Relaxed structures: RaB2H6

In RaB2H6, every B atom was replaced by Al, Ga or In. Each began in the structure of RaB2H6, and the atoms and the lattice relaxed within its symmetry.

RaB2H6 (R3m), relaxed in PBEsol:
{"group": "R3m", "cell": {"a": 5.007, "c": 14.097}, "sites": [["B", "3a", 0, 0, 0.6088], ["B", "3a", 0, 0, 0.7355], ["H", "9b", 0.2014, 0.4028, 0.4365], ["H", "9b", 0.2024, 0.4048, 0.2392], ["Ra", "3a", 0, 0, 0.9934]]}

RaB2H6 (R3m), relaxed in r2SCAN+SOC:
{"group": "R3m", "cell": {"a": 5.083, "c": 14.414}, "sites": [["B", "3a", 0, 0, 0.2658], ["B", "3a", 0, 0, 0.3905], ["H", "9b", 0.0752, 0.5376, 0.8993], ["H", "9b", 0.0766, 0.5383, 0.0918], ["Ra", "3a", 0, 0, 0.0053]]}

RaAl2H6 (R3m), relaxed in PBEsol:
{"group": "R3m", "cell": {"a": 5.332, "c": 18.197}, "sites": [["Al", "3a", 0, 0, 0.2579], ["Al", "3a", 0, 0, 0.4052], ["H", "9b", 0.1705, 0.341, 0.2324], ["H", "9b", 0.1726, 0.3453, 0.4258], ["Ra", "3a", 0, 0, 0.9973]]}

RaAl2H6 (R3m), relaxed in r2SCAN+SOC:
{"group": "R3m", "cell": {"a": 5.475, "c": 18.946}, "sites": [["Al", "3a", 0, 0, 0.5982], ["Al", "3a", 0, 0, 0.7398], ["H", "9b", 0.1678, 0.3356, 0.243], ["H", "9b", 0.1692, 0.3384, 0.4314], ["Ra", "3a", 0, 0, 0.0038]]}

RaGa2H6 (R3m), relaxed in PBEsol:
{"group": "R3m", "cell": {"a": 5.3, "c": 18.452}, "sites": [["Ga", "3a", 0, 0, 0.2619], ["Ga", "3a", 0, 0, 0.3985], ["H", "9b", 0.0023, 0.5011, 0.0914], ["H", "9b", 0.0038, 0.5019, 0.9011], ["Ra", "3a", 0, 0, 0.9971]]}

RaGa2H6 (R3m), relaxed in r2SCAN+SOC:
{"group": "R3m", "cell": {"a": 5.42, "c": 18.739}, "sites": [["Ga", "3a", 0, 0, 0.6026], ["Ga", "3a", 0, 0, 0.7371], ["H", "9b", 0.1731, 0.3462, 0.2428], ["H", "9b", 0.1738, 0.3476, 0.4313], ["Ra", "3a", 0, 0, 0.003]]}

RaIn2H6 (R3m), relaxed in PBEsol:
{"group": "R3m", "cell": {"a": 5.531, "c": 19.771}, "sites": [["H", "9b", 0.1761, 0.3522, 0.2323], ["H", "9b", 0.1776, 0.3552, 0.4265], ["In", "3a", 0, 0, 0.2582], ["In", "3a", 0, 0, 0.4035], ["Ra", "3a", 0, 0, 0.9969]]}

RaIn2H6 (R3m), relaxed in r2SCAN+SOC:
{"group": "R3m", "cell": {"a": 5.671, "c": 20.132}, "sites": [["H", "9b", 0.0079, 0.5039, 0.1004], ["H", "9b", 0.0107, 0.5054, 0.9073], ["In", "3a", 0, 0, 0.5976], ["In", "3a", 0, 0, 0.7407], ["Ra", "3a", 0, 0, 0.0037]]}
